Relaxed structures from a DFT study of these cases:
- Mo(CO)6 adsorbed on a full inhibitor layer of trichloro(propyl)silane (bound by Si(nPr)Cl3 + H* → SiC3H7Cl2* + HCl; 2.6 per nm²) on amorphous Si3N4 with 4.3 NH2 and 4.3 NH per nm²
- the reaction Mo(CO)6 → Mo(CO)5* + CO at a full inhibitor layer of trichloro(propyl)silane (bound by Si(nPr)Cl3 + H* → SiC3H7Cl2* + HCl; 2.6 per nm²) on amorphous Si3N4 with 4.3 NH2 and 4.3 NH per nm²
- the reaction Mo(CO)6 → MoC6O6(NH2)* (in which the surface's Si-N bond parts, with what it took from the surface in brackets) at a full inhibitor layer of trichloro(propyl)silane (bound by Si(nPr)Cl3 + H* → SiC3H7Cl2* + HCl; 2.6 per nm²) on amorphous Si3N4 with 4.3 NH2 and 4.3 NH per nm²
- Mo(CO)6 adsorbed on a full inhibitor layer of trichloro(propyl)silane (bound by Si(nPr)Cl3 + H* → SiC3H7Cl2* + HCl; 2.6 per nm²), less one molecule per cell, on amorphous Si3N4 with 4.3 NH2 and 4.3 NH per nm²
- the reaction Mo(CO)6 → Mo(CO)5* + CO at a full inhibitor layer of trichloro(propyl)silane (bound by Si(nPr)Cl3 + H* → SiC3H7Cl2* + HCl; 2.6 per nm²), less one molecule per cell, on amorphous Si3N4 with 4.3 NH2 and 4.3 NH per nm²
- the reaction Mo(CO)6 → MoC6O6(NH2)* (in which the surface's Si-N bond parts, with what it took from the surface in brackets) at a full inhibitor layer of trichloro(propyl)silane (bound by Si(nPr)Cl3 + H* → SiC3H7Cl2* + HCl; 2.6 per nm²), less one molecule per cell, on amorphous Si3N4 with 4.3 NH2 and 4.3 NH per nm²

They can include metastable forms and reference structures, such as a clean host or a free molecule. Learned potentials proposed many of the starting structures, and made any amorphous part.

A slab (C15Cl6H46MoN46O6Si34), relaxed in r2SCAN+rVV10 with the first 39 atoms held:
154
Lattice="10.7284 0 0 0.5929 10.8538 0 0 0 30" pbc="T T F"
H 2.188 4.547 6
H 5.754 2.33 6.18
H 10.494 4.261 6.169
H 3.997 7.335 6.398
H 6.981 8.052 6.418
H 3.483 2.948 6.589
H 6.258 10.457 6.727
H 5.228 4.859 6.786
Si 1.007 4.577 6.898
H 1.956 8.568 7.009
H 10.335 1.802 7.178
N 3.734 6.919 7.282
Si 5.192 1.868 7.478
N 3.711 2.662 7.536
N 8.811 6.255 7.483
H 2.967 10.382 7.474
N 5.474 0.144 7.553
H 8.732 0.884 7.606
H 11.187 8.916 7.608
N 0.959 6.191 7.706
Si 7.428 7.49 7.714
N 8.138 0.096 7.828
Si 4.791 5.75 7.882
Si 2.231 7.385 7.867
N 10.335 8.554 8.019
N 1.193 3.546 8.275
Si 10.277 6.88 8.401
N 3.258 10.443 8.433
Si 10.619 2.415 8.501
N 6.178 6.616 8.522
Si 6.697 0.455 8.707
N 6.376 2.136 8.839
Si 2.889 3.427 8.774
Si 9.291 9.658 8.783
Si 8.696 4.95 8.914
N 7.897 8.588 8.904
N 9.094 3.269 8.985
N 3.942 4.813 9.137
N 2.371 7.853 9.543
Si 2.273 0.799 9.616
N 0.552 1.148 9.558
Si 3.487 9.259 9.63
Si 7.491 3.033 9.848
N 9.783 5.978 9.793
N 7.276 4.746 9.894
N 3.087 2.269 10.003
N 4.983 8.626 9.995
Si 6.636 8.923 10.041
Si 6.427 6.206 10.22
N 7.105 10.535 10.34
N 9.651 10.542 10.295
Si 3.93 5.085 10.825
N 3.433 10.56 10.806
Si 10.534 0.277 10.884
Si 1.975 7.05 11.092
N 7.02 7.608 11.134
N 5.01 6.284 11.223
N 2.307 5.331 11.286
N 7.767 2.479 11.479
Si 10.01 5.752 11.453
N 0.977 9.666 11.544
Si 8.436 10.331 11.485
Si 3.657 2.458 11.631
N 4.659 3.796 11.636
Si 4.714 7.938 11.617
N 10.502 4.124 11.811
N 0.391 7.038 11.752
N 3.035 7.996 12.111
N 4.74 1.269 12.223
N 10.489 1.347 12.27
Si 9.437 2.764 12.287
N 9 8.865 12.319
Si 4.374 10.711 12.268
Si 1.427 4.257 12.391
Si 10.657 8.57 12.359
H 5.012 4.071 12.548
N 8.699 6.04 12.537
Si 6.447 1.739 12.552
N 2.228 2.72 12.586
Si 7.936 7.547 12.57
N 5.234 9.275 12.595
Si 2.159 9.375 12.771
N 7.333 0.318 12.861
Si 1.287 1.419 13.265
H 8.614 5.387 13.309
N 2.915 10.827 13.296
H 5.837 9.209 13.401
N 0.889 8.769 13.836
H 8.193 10.848 13.777
N 9.056 3.208 13.914
N 6.28 2.685 13.992
N 1.3 4.856 14.009
H 7.068 3.33 14.107
H 0.881 5.769 14.146
N 7.232 7.847 14.147
H 9.812 3.743 14.331
Cl 4.588 6.357 14.541
H 8.822 2.463 14.561
H 2.137 4.803 14.576
H 7.737 8.631 14.56
N 0.973 1.824 14.896
H 0.888 2.819 15.068
H 3.952 3.909 15.24
Si 6.374 6.999 15.35
Cl 5.056 0.198 15.406
H 0.238 1.332 15.386
Si 5.59 2.204 15.477
Si 0.596 8.935 15.468
Cl 9.789 10.347 15.771
Cl 7.407 5.304 15.894
H 2.592 10.217 15.883
H 3.241 2.49 15.978
C 4.104 3.166 16.029
Cl 10.503 7.195 16.245
H 2.725 8.58 16.513
C 2.061 9.454 16.467
O 10.159 3.765 16.739
H 5.299 8.739 16.667
H 2.83 5.509 16.892
C 5.989 7.922 16.901
Cl 7.052 2.186 16.959
H 7.767 9.143 17.047
C 4.162 3.866 17.39
H 5.054 4.495 17.448
H 5.424 7.215 17.524
H 2.016 4.102 17.57
C 2.919 4.713 17.637
C 7.202 8.448 17.674
H 0.542 0.009 17.809
C 9.973 3.892 17.859
H 7.883 7.619 17.895
C 1.771 9.974 17.878
H 3.035 0.219 18.079
H 4.267 3.121 18.185
H 1.199 9.231 18.443
H 2.942 5.181 18.624
C 3.053 10.32 18.625
H 3.688 9.438 18.736
H 6.185 10.028 18.75
C 6.806 9.154 18.963
O 6.78 5.341 19.397
H 7.686 9.497 19.509
C 7.815 4.886 19.554
H 6.236 8.487 19.615
H 2.844 10.711 19.623
C 10.512 5.968 19.82
O 10.982 7.008 19.807
C 8.897 2.188 19.932
Mo 9.686 4.086 19.873
O 8.484 1.125 19.969
C 0.82 3.282 20.185
O 1.854 2.827 20.351
C 9.412 4.261 21.904
O 9.263 4.357 23.032

A slab (C15Cl6H46MoN46O6Si34), relaxed in r2SCAN+rVV10 with the first 39 atoms held:
154
Lattice="10.7284 0 0 0.5929 10.8538 0 0 0 30" pbc="T T F"
H 2.188 4.547 6
H 5.754 2.33 6.18
H 10.494 4.261 6.169
H 3.997 7.335 6.398
H 6.981 8.052 6.418
H 3.483 2.948 6.589
H 6.258 10.457 6.727
H 5.228 4.859 6.786
Si 1.007 4.577 6.898
H 1.956 8.568 7.009
H 10.335 1.802 7.178
N 3.734 6.919 7.282
Si 5.192 1.868 7.478
N 3.711 2.662 7.536
N 8.811 6.255 7.483
H 2.967 10.382 7.474
N 5.474 0.144 7.553
H 8.732 0.884 7.606
H 11.187 8.916 7.608
N 0.959 6.191 7.706
Si 7.428 7.49 7.714
N 8.138 0.096 7.828
Si 4.791 5.75 7.882
Si 2.231 7.385 7.867
N 10.335 8.554 8.019
N 1.193 3.546 8.275
Si 10.277 6.88 8.401
N 3.258 10.443 8.433
Si 10.619 2.415 8.501
N 6.178 6.616 8.522
Si 6.697 0.455 8.707
N 6.376 2.136 8.839
Si 2.889 3.427 8.774
Si 9.291 9.658 8.783
Si 8.696 4.95 8.914
N 7.897 8.588 8.904
N 9.094 3.269 8.985
N 3.942 4.813 9.137
N 2.371 7.853 9.543
Si 2.269 0.797 9.616
N 0.548 1.15 9.565
Si 3.487 9.258 9.63
Si 7.49 3.034 9.846
N 9.788 5.971 9.794
N 7.274 4.746 9.89
N 3.089 2.265 9.996
N 4.983 8.627 9.995
Si 6.635 8.923 10.038
Si 6.426 6.206 10.219
N 7.103 10.535 10.342
N 9.645 10.541 10.298
Si 3.926 5.087 10.824
N 3.426 10.557 10.807
Si 10.525 0.278 10.886
Si 1.975 7.054 11.088
N 7.016 7.61 11.135
N 5.008 6.285 11.218
N 2.301 5.337 11.271
N 7.759 2.487 11.482
Si 10.022 5.745 11.458
Si 8.43 10.329 11.49
Si 3.65 2.454 11.625
N 4.643 3.798 11.645
Si 4.718 7.937 11.62
N 0.975 9.675 11.556
N 0.393 7.044 11.747
N 10.517 4.117 11.828
N 3.036 8 12.109
N 4.739 1.266 12.208
N 10.46 1.346 12.278
Si 9.427 2.782 12.29
N 9 8.866 12.324
Si 4.372 10.711 12.265
Si 1.459 4.268 12.404
Si 10.657 8.571 12.362
Si 6.435 1.744 12.544
N 8.701 6.032 12.529
N 2.215 2.697 12.569
H 4.953 4.082 12.571
Si 7.941 7.541 12.564
N 5.22 9.273 12.61
Si 2.162 9.375 12.776
N 7.304 0.311 12.865
Si 1.257 1.413 13.232
H 8.655 5.4 13.323
N 2.915 10.837 13.299
H 5.901 9.238 13.352
H 7.647 0.04 13.774
N 0.895 8.756 13.838
N 9.029 3.22 13.914
N 6.257 2.703 13.982
N 1.575 4.989 13.954
H 6.973 3.428 14.062
H 1.317 5.96 14.072
N 7.223 7.834 14.131
H 9.836 3.605 14.393
H 8.652 2.499 14.519
Cl 4.621 6.211 14.49
H 7.732 8.604 14.563
N 0.824 1.889 14.828
H 1.293 4.44 14.755
H 10.744 1.455 15.253
Si 6.341 6.97 15.305
Cl 4.96 0.266 15.389
H 3.556 3.433 15.449
H 1.591 1.874 15.489
Si 5.643 2.217 15.494
Si 0.617 8.885 15.477
Cl 9.802 10.281 15.786
Cl 7.438 5.331 15.923
H 2.505 10.282 16.003
H 2.873 8.577 16.061
C 4.296 3.234 16.237
Cl 10.54 7.139 16.249
C 2.151 9.328 16.414
H 4.729 4.209 16.481
H 5.178 8.718 16.517
C 5.884 7.935 16.812
Cl 7.183 2.073 16.891
H 7.597 9.242 16.953
O 10.081 3.845 17.077
H 3.165 1.679 17.229
H 1.859 3.862 17.327
C 3.636 2.636 17.481
H 5.319 7.243 17.45
C 7.054 8.538 17.59
H 7.77 7.75 17.844
C 2.142 9.36 17.945
H 0.966 0.594 18.103
C 2.604 3.584 18.076
C 9.679 4.098 18.115
H 4.4 2.402 18.23
H 1.798 8.396 18.332
H 3.176 9.475 18.286
H 3.079 4.504 18.426
H 10.958 10.319 18.362
C 1.293 10.48 18.54
H 5.927 10.083 18.602
H 2.085 3.128 18.921
C 6.604 9.261 18.851
O 5.992 5.074 18.96
C 7.069 4.879 19.287
H 7.454 9.682 19.391
H 6.073 8.582 19.525
H 1.442 10.548 19.619
O 9.837 7.567 19.726
C 9.51 6.476 19.808
Mo 8.961 4.501 20
C 8.469 2.515 20.186
O 8.207 1.409 20.285
C 10.789 4.101 20.841
O 1.058 3.877 21.349
C 8.242 4.885 21.883
O 7.84 5.096 22.93

A slab (C15Cl6H46MoN46O6Si34), relaxed in r2SCAN+rVV10 with the first 39 atoms held:
154
Lattice="10.7284 0 0 0.5929 10.8538 0 0 0 30" pbc="T T F"
H 2.188 4.547 6
H 5.754 2.33 6.18
H 10.494 4.261 6.169
H 3.997 7.335 6.398
H 6.981 8.052 6.418
H 3.483 2.948 6.589
H 6.258 10.457 6.727
H 5.228 4.859 6.786
Si 1.007 4.577 6.898
H 1.956 8.568 7.009
H 10.335 1.802 7.178
N 3.734 6.919 7.282
Si 5.192 1.868 7.478
N 3.711 2.662 7.536
N 8.811 6.255 7.483
H 2.967 10.382 7.474
N 5.474 0.144 7.553
H 8.732 0.884 7.606
H 11.187 8.916 7.608
N 0.959 6.191 7.706
Si 7.428 7.49 7.714
N 8.138 0.096 7.828
Si 4.791 5.75 7.882
Si 2.231 7.385 7.867
N 10.335 8.554 8.019
N 1.193 3.546 8.275
Si 10.277 6.88 8.401
N 3.258 10.443 8.433
Si 10.619 2.415 8.501
N 6.178 6.616 8.522
Si 6.697 0.455 8.707
N 6.376 2.136 8.839
Si 2.889 3.427 8.774
Si 9.291 9.658 8.783
Si 8.696 4.95 8.914
N 7.897 8.588 8.904
N 9.094 3.269 8.985
N 3.942 4.813 9.137
N 2.371 7.853 9.543
Si 2.27 0.798 9.616
N 0.549 1.149 9.563
Si 3.487 9.258 9.63
Si 7.49 3.034 9.845
N 9.788 5.97 9.795
N 7.274 4.745 9.89
N 3.09 2.265 9.997
N 4.983 8.628 9.997
Si 6.637 8.922 10.041
Si 6.427 6.205 10.219
N 7.104 10.535 10.341
N 9.646 10.541 10.299
Si 3.925 5.089 10.825
N 3.428 10.558 10.807
Si 10.526 0.278 10.885
Si 1.972 7.054 11.088
N 7.025 7.605 11.129
N 5.008 6.286 11.22
N 2.299 5.338 11.272
N 7.76 2.484 11.479
Si 10.019 5.745 11.459
Si 8.431 10.335 11.492
Si 3.651 2.455 11.625
N 4.643 3.8 11.645
Si 4.711 7.937 11.618
N 0.975 9.674 11.553
N 0.389 7.045 11.748
N 10.514 4.117 11.83
N 3.032 7.999 12.111
N 4.741 1.267 12.209
N 10.467 1.346 12.275
Si 9.428 2.777 12.29
N 8.996 8.87 12.331
Si 4.376 10.711 12.262
Si 1.457 4.267 12.405
Si 10.654 8.573 12.361
Si 6.438 1.748 12.546
N 8.699 6.033 12.532
N 2.216 2.697 12.57
H 4.958 4.081 12.569
Si 7.937 7.541 12.565
N 5.234 9.274 12.597
Si 2.162 9.377 12.776
N 7.33 0.332 12.868
Si 1.26 1.411 13.232
H 8.658 5.408 13.331
N 2.92 10.835 13.299
H 5.843 9.205 13.398
N 0.893 8.761 13.837
H 8.157 10.835 13.783
N 9.027 3.202 13.917
N 6.253 2.71 13.98
N 1.571 4.983 13.957
H 6.992 3.412 14.069
H 1.294 5.948 14.082
N 7.216 7.832 14.134
H 9.827 3.6 14.398
H 8.671 2.464 14.514
Cl 4.59 6.261 14.509
H 7.747 8.582 14.574
N 0.829 1.877 14.831
H 1.292 4.421 14.751
H 10.742 1.446 15.246
Si 6.334 6.973 15.312
Cl 4.942 0.276 15.394
H 3.558 3.48 15.396
H 1.595 1.835 15.493
Si 5.623 2.231 15.487
Si 0.59 8.877 15.469
Cl 9.82 10.311 15.819
Cl 7.407 5.308 15.903
H 2.638 10.056 15.985
C 4.273 3.262 16.201
Cl 10.448 7.133 16.18
H 4.72 4.228 16.459
H 2.685 8.38 16.504
C 2.061 9.284 16.51
H 5.238 8.736 16.578
C 5.93 7.929 16.84
Cl 7.146 2.084 16.902
H 7.692 9.173 16.948
H 3.058 1.748 17.149
O 10.051 3.852 17.079
H 1.857 3.998 17.243
C 3.565 2.68 17.424
H 5.365 7.241 17.481
C 7.144 8.48 17.591
H 7.838 7.662 17.808
H 1.224 10.664 17.938
C 2.561 3.664 18.009
C 1.758 9.708 17.95
C 9.651 4.092 18.12
H 4.3 2.402 18.187
H 3.72 10.545 18.344
H 3.069 4.549 18.399
H 1.076 8.99 18.415
H 6.126 10.057 18.67
H 1.991 3.214 18.824
C 3.022 9.832 18.79
H 3.539 8.872 18.859
C 6.769 9.199 18.88
O 5.965 5.038 18.958
C 7.04 4.841 19.291
H 7.657 9.566 19.396
H 6.228 8.534 19.559
C 9.462 6.449 19.842
O 9.787 7.542 19.778
H 2.799 10.167 19.805
Mo 8.931 4.469 20.01
C 8.456 2.476 20.178
O 8.211 1.366 20.272
C 10.768 4.086 20.838
O 1.046 3.881 21.337
C 8.207 4.823 21.897
O 7.8 5.014 22.946

A slab (C9Cl6H46N46Si34), relaxed in r2SCAN+rVV10 with the first 39 atoms held:
141
Lattice="10.7284 0 0 0.5929 10.8538 0 0 0 27.5" pbc="T T F"
H 2.188 4.547 6
H 5.754 2.33 6.18
H 10.494 4.261 6.169
H 3.997 7.335 6.398
H 6.981 8.052 6.417
H 3.483 2.948 6.589
H 6.258 10.457 6.727
H 5.228 4.859 6.786
Si 1.007 4.577 6.898
H 1.956 8.568 7.009
H 10.335 1.802 7.178
N 3.734 6.919 7.282
Si 5.192 1.868 7.478
N 3.711 2.662 7.536
N 8.811 6.255 7.483
H 2.967 10.382 7.474
N 5.474 0.144 7.553
H 8.732 0.884 7.605
H 11.187 8.916 7.608
N 0.959 6.191 7.706
Si 7.428 7.49 7.714
N 8.138 0.096 7.828
Si 4.791 5.75 7.882
Si 2.231 7.385 7.867
N 10.335 8.554 8.019
N 1.193 3.546 8.275
Si 10.277 6.88 8.401
N 3.258 10.443 8.433
Si 10.619 2.415 8.501
N 6.178 6.616 8.522
Si 6.697 0.455 8.707
N 6.376 2.136 8.839
Si 2.889 3.427 8.774
Si 9.291 9.658 8.783
Si 8.696 4.95 8.914
N 7.897 8.588 8.904
N 9.094 3.269 8.985
N 3.942 4.813 9.137
N 2.371 7.853 9.543
Si 2.271 0.797 9.617
N 0.549 1.149 9.562
Si 3.488 9.258 9.63
Si 7.489 3.034 9.845
N 9.788 5.97 9.794
N 7.274 4.746 9.89
N 3.089 2.265 9.997
N 4.984 8.629 9.997
Si 6.638 8.922 10.042
Si 6.425 6.205 10.219
N 7.104 10.535 10.341
N 9.645 10.543 10.299
Si 3.923 5.089 10.823
N 3.428 10.557 10.808
Si 10.525 0.279 10.884
Si 1.972 7.055 11.088
N 7.02 7.606 11.134
N 5.007 6.285 11.217
N 2.297 5.338 11.267
N 7.759 2.486 11.479
Si 10.021 5.746 11.458
Si 8.43 10.34 11.493
Si 3.651 2.455 11.626
N 4.641 3.801 11.645
Si 4.715 7.937 11.618
N 0.973 9.675 11.553
N 0.388 7.048 11.746
N 10.515 4.118 11.829
N 3.035 7.999 12.111
N 4.741 1.268 12.211
N 10.466 1.349 12.273
Si 9.426 2.78 12.288
N 8.992 8.872 12.33
Si 4.377 10.711 12.264
Si 1.458 4.269 12.402
Si 10.651 8.575 12.363
Si 6.437 1.755 12.55
N 8.701 6.032 12.53
N 2.216 2.698 12.572
H 4.957 4.082 12.569
Si 7.938 7.54 12.567
N 5.237 9.274 12.6
Si 2.16 9.376 12.773
N 7.342 0.346 12.87
Si 1.258 1.412 13.229
H 8.656 5.401 13.324
N 2.917 10.836 13.297
H 5.83 9.196 13.413
N 0.89 8.761 13.835
H 8.11 10.809 13.782
N 9.023 3.213 13.915
N 1.579 4.992 13.949
N 6.243 2.722 13.981
H 6.979 3.425 14.077
H 1.311 5.959 14.073
N 7.234 7.82 14.147
H 9.831 3.601 14.392
H 8.657 2.48 14.511
Cl 4.659 6.192 14.497
H 7.782 8.56 14.586
N 0.819 1.874 14.831
H 1.324 4.437 14.754
H 10.74 1.416 15.234
Si 6.362 6.965 15.338
Cl 4.973 0.256 15.363
H 3.501 3.371 15.355
H 1.586 1.809 15.491
Si 5.615 2.224 15.485
Si 0.641 8.867 15.48
Cl 9.855 10.281 15.842
Cl 7.438 5.351 16.044
H 2.91 8.521 15.959
H 2.561 10.23 16
C 4.209 3.2 16.178
Cl 10.546 7.129 16.245
H 4.599 4.192 16.431
C 2.212 9.261 16.378
H 5.125 8.713 16.46
C 5.863 7.979 16.8
Cl 7.134 2.106 16.898
H 7.528 9.351 16.876
H 3.126 1.595 17.148
H 1.608 3.616 17.134
C 3.508 2.592 17.396
H 5.323 7.298 17.471
C 6.993 8.682 17.554
C 2.372 3.473 17.903
H 7.726 7.944 17.897
C 2.262 9.218 17.906
H 1.125 0.446 18.186
H 4.238 2.435 18.197
H 2.742 4.463 18.182
H 3.309 9.307 18.214
H 1.925 8.238 18.257
H 11.106 10.182 18.417
H 5.778 10.264 18.394
C 1.448 10.315 18.579
C 6.476 9.494 18.735
H 1.887 3.036 18.778
H 7.292 9.994 19.259
H 5.952 8.856 19.451
H 1.624 10.328 19.656

A slab (C9Cl6H46N46Si34), relaxed in r2SCAN+rVV10 with the first 39 atoms held:
141
Lattice="10.7284 0 0 0.5929 10.8538 0 0 0 27.5" pbc="T T F"
H 2.188 4.547 6
H 5.754 2.33 6.18
H 10.494 4.261 6.169
H 3.997 7.335 6.398
H 6.981 8.052 6.417
H 3.483 2.948 6.589
H 6.258 10.457 6.727
H 5.228 4.859 6.786
Si 1.007 4.577 6.898
H 1.956 8.568 7.009
H 10.335 1.802 7.178
N 3.734 6.919 7.282
Si 5.192 1.868 7.478
N 3.711 2.662 7.536
N 8.811 6.255 7.483
H 2.967 10.382 7.474
N 5.474 0.144 7.553
H 8.732 0.884 7.605
H 11.187 8.916 7.608
N 0.959 6.191 7.706
Si 7.428 7.49 7.714
N 8.138 0.096 7.828
Si 4.791 5.75 7.882
Si 2.231 7.385 7.867
N 10.335 8.554 8.019
N 1.193 3.546 8.275
Si 10.277 6.88 8.401
N 3.258 10.443 8.433
Si 10.619 2.415 8.501
N 6.178 6.616 8.522
Si 6.697 0.455 8.707
N 6.376 2.136 8.839
Si 2.889 3.427 8.774
Si 9.291 9.658 8.783
Si 8.696 4.95 8.914
N 7.897 8.588 8.904
N 9.094 3.269 8.985
N 3.942 4.813 9.137
N 2.371 7.853 9.543
Si 2.271 0.799 9.617
N 0.549 1.145 9.557
Si 3.488 9.258 9.628
Si 7.491 3.034 9.845
N 9.782 5.979 9.792
N 7.274 4.744 9.889
N 3.082 2.27 10.007
N 4.984 8.628 9.997
Si 6.639 8.92 10.043
Si 6.427 6.203 10.218
N 7.105 10.534 10.341
N 9.648 10.537 10.3
Si 3.923 5.087 10.825
N 3.433 10.559 10.805
Si 10.529 0.279 10.884
Si 1.973 7.05 11.091
N 7.029 7.599 11.127
N 5.008 6.284 11.219
N 2.298 5.332 11.274
N 7.764 2.487 11.479
Si 10.015 5.748 11.452
Si 8.432 10.334 11.492
Si 3.647 2.458 11.639
N 4.641 3.801 11.649
Si 4.711 7.935 11.613
N 0.977 9.676 11.558
N 10.512 4.118 11.793
N 0.389 7.043 11.753
N 3.034 7.997 12.114
N 4.744 1.272 12.219
N 10.476 1.355 12.265
Si 9.436 2.782 12.285
N 8.991 8.867 12.336
Si 4.387 10.709 12.257
Si 1.434 4.262 12.404
Si 10.653 8.574 12.365
Si 6.448 1.752 12.548
N 8.698 6.028 12.53
N 2.217 2.706 12.603
H 4.977 4.083 12.565
Si 7.934 7.534 12.568
N 5.253 9.273 12.583
Si 2.165 9.376 12.78
N 7.356 0.346 12.865
Si 1.259 1.395 13.245
H 8.669 5.403 13.331
N 2.939 10.83 13.298
H 5.788 9.178 13.432
N 0.892 8.766 13.84
H 8.097 10.794 13.775
N 9.08 3.231 13.916
N 6.273 2.705 13.99
N 1.342 4.933 13.976
H 7.023 3.391 14.094
H 1.168 5.919 14.108
N 7.211 7.806 14.143
H 9.882 3.686 14.349
H 8.742 2.516 14.549
Cl 4.59 6.245 14.511
H 7.736 8.563 14.581
H 1.9 4.552 14.723
N 0.811 1.725 14.864
H 10.62 1.45 15.172
H 3.456 3.141 15.223
Si 6.34 6.953 15.335
Cl 5.07 0.191 15.377
Si 5.626 2.19 15.48
Si 0.562 8.889 15.468
H 1.492 1.447 15.558
Cl 9.777 10.309 15.804
Cl 7.381 5.296 15.978
H 2.666 9.991 15.972
C 4.144 3.112 16.081
Cl 10.414 7.154 16.178
H 4.456 4.148 16.251
C 2.031 9.284 16.522
H 2.603 8.348 16.581
H 5.201 8.717 16.564
C 5.909 7.93 16.844
Cl 7.091 2.149 16.946
H 1.518 3.501 16.946
H 7.69 9.151 16.912
H 3.095 1.54 17.123
C 3.439 2.561 17.321
H 5.355 7.245 17.498
C 7.11 8.52 17.589
C 2.262 3.432 17.745
H 7.78 7.712 17.897
C 1.721 9.8 17.93
H 1.275 10.797 17.857
H 2.594 4.447 17.979
H 4.156 2.476 18.145
H 0.962 9.166 18.4
H 3.742 10.462 18.356
H 6.104 10.211 18.491
H 1.767 3.029 18.631
C 6.705 9.353 18.798
C 2.962 9.847 18.811
H 3.378 8.846 18.949
H 7.583 9.733 19.322
H 6.115 8.764 19.505
H 2.74 10.259 19.797

A slab (C15Cl6H46MoN46O6Si34), relaxed in r2SCAN+rVV10 with the first 39 atoms held:
154
Lattice="10.7284 0 0 0.5929 10.8538 0 0 0 30" pbc="T T F"
H 2.188 4.547 6
H 5.754 2.33 6.18
H 10.494 4.261 6.169
H 3.997 7.335 6.398
H 6.981 8.052 6.418
H 3.483 2.948 6.589
H 6.258 10.457 6.727
H 5.228 4.859 6.786
Si 1.007 4.577 6.898
H 1.956 8.568 7.009
H 10.335 1.802 7.178
N 3.734 6.919 7.282
Si 5.192 1.868 7.478
N 3.711 2.662 7.536
N 8.811 6.255 7.483
H 2.967 10.382 7.474
N 5.474 0.144 7.553
H 8.732 0.884 7.606
H 11.187 8.916 7.608
N 0.959 6.191 7.706
Si 7.428 7.49 7.714
N 8.138 0.096 7.828
Si 4.791 5.75 7.882
Si 2.231 7.385 7.867
N 10.335 8.554 8.019
N 1.193 3.546 8.275
Si 10.277 6.88 8.401
N 3.258 10.443 8.433
Si 10.619 2.415 8.501
N 6.178 6.616 8.522
Si 6.697 0.455 8.707
N 6.376 2.136 8.839
Si 2.889 3.427 8.774
Si 9.291 9.658 8.783
Si 8.696 4.95 8.914
N 7.897 8.588 8.904
N 9.094 3.269 8.985
N 3.942 4.813 9.137
N 2.371 7.853 9.543
Si 2.27 0.799 9.62
N 0.549 1.143 9.558
Si 3.484 9.259 9.634
Si 7.488 3.035 9.849
N 9.782 5.987 9.784
N 7.272 4.746 9.885
N 3.08 2.275 10.013
N 4.981 8.63 9.992
Si 6.631 8.927 10.031
Si 6.426 6.206 10.216
N 7.105 10.535 10.34
N 9.648 10.53 10.299
Si 3.927 5.08 10.825
N 3.427 10.561 10.814
Si 10.524 0.275 10.884
Si 1.98 7.049 11.097
N 7.004 7.618 11.132
N 5.008 6.28 11.209
N 2.304 5.326 11.278
Si 10.018 5.758 11.434
N 7.753 2.505 11.496
Si 8.43 10.314 11.489
Si 4.732 7.935 11.617
N 0.978 9.685 11.589
Si 3.64 2.447 11.65
N 4.624 3.801 11.687
N 10.512 4.12 11.74
N 0.395 7.042 11.762
N 3.047 7.995 12.11
N 4.749 1.269 12.208
N 10.451 1.363 12.253
Si 9.429 2.806 12.264
N 9.012 8.853 12.326
Si 4.386 10.713 12.269
Si 1.412 4.234 12.358
Si 10.672 8.571 12.398
N 8.681 6.012 12.481
Si 7.945 7.529 12.55
Si 6.448 1.744 12.569
N 2.186 2.68 12.599
H 4.884 4.108 12.62
N 5.226 9.272 12.61
Si 2.181 9.368 12.793
N 7.292 0.287 12.862
Si 1.244 1.37 13.245
H 8.628 5.356 13.256
N 2.932 10.836 13.315
H 5.895 9.231 13.364
H 7.74 0.105 13.749
N 9.147 3.342 13.871
N 0.931 8.772 13.869
N 1.246 4.818 13.961
N 6.327 2.621 14.073
H 6.714 3.559 14.086
H 0.745 5.685 14.095
N 7.222 7.804 14.106
H 9.923 3.847 14.293
Cl 4.72 6.144 14.432
H 2.068 4.807 14.546
H 7.729 8.574 14.538
H 8.615 2.828 14.554
N 0.619 1.454 14.91
H 10.438 1.912 14.868
H 0.403 0.484 15.149
O 3.637 3.425 15.225
Si 6.406 6.919 15.304
Cl 4.975 0.254 15.405
Cl 10.003 6.883 15.507
Si 0.816 8.236 15.459
Si 6.198 1.898 15.622
H 2.514 6.567 15.804
C 2.859 2.957 15.933
Cl 7.442 5.235 15.91
Cl 8.05 1.024 16.07
H 3.132 8.14 16.249
C 2.257 7.487 16.335
H 5.317 8.67 16.601
H 7.812 9.217 16.599
Cl 10.838 9.705 16.725
C 6.084 7.92 16.816
H 5.392 3.836 16.876
Mo 1.423 2.136 17.083
C 5.725 2.837 17.162
C 0.252 3.793 17.231
C 2.401 0.38 17.429
C 7.345 8.598 17.371
H 4.837 2.329 17.556
O 10.263 4.631 17.55
H 5.658 7.249 17.567
H 8.086 7.838 17.638
C 1.948 7.166 17.805
O 3.49 10.264 17.796
H 7.735 3.287 17.859
H 3.214 5.399 17.853
H 0.98 6.663 17.869
C 10.641 1.397 18.257
C 6.783 2.94 18.268
H 6.327 10.259 18.316
H 1.844 8.098 18.365
C 3.011 6.291 18.455
H 3.947 6.838 18.575
C 7.041 9.475 18.578
H 6.981 1.948 18.683
C 2.253 2.741 18.749
O 9.841 1.095 19.019
H 6.183 4.897 18.968
H 7.95 9.951 18.952
C 6.331 3.89 19.369
H 2.698 5.953 19.443
H 6.605 8.888 19.39
O 2.764 3.088 19.725
H 5.385 3.568 19.809
H 7.076 3.952 20.163
O 1.853 10.188 22.776
C 2.468 9.752 23.612
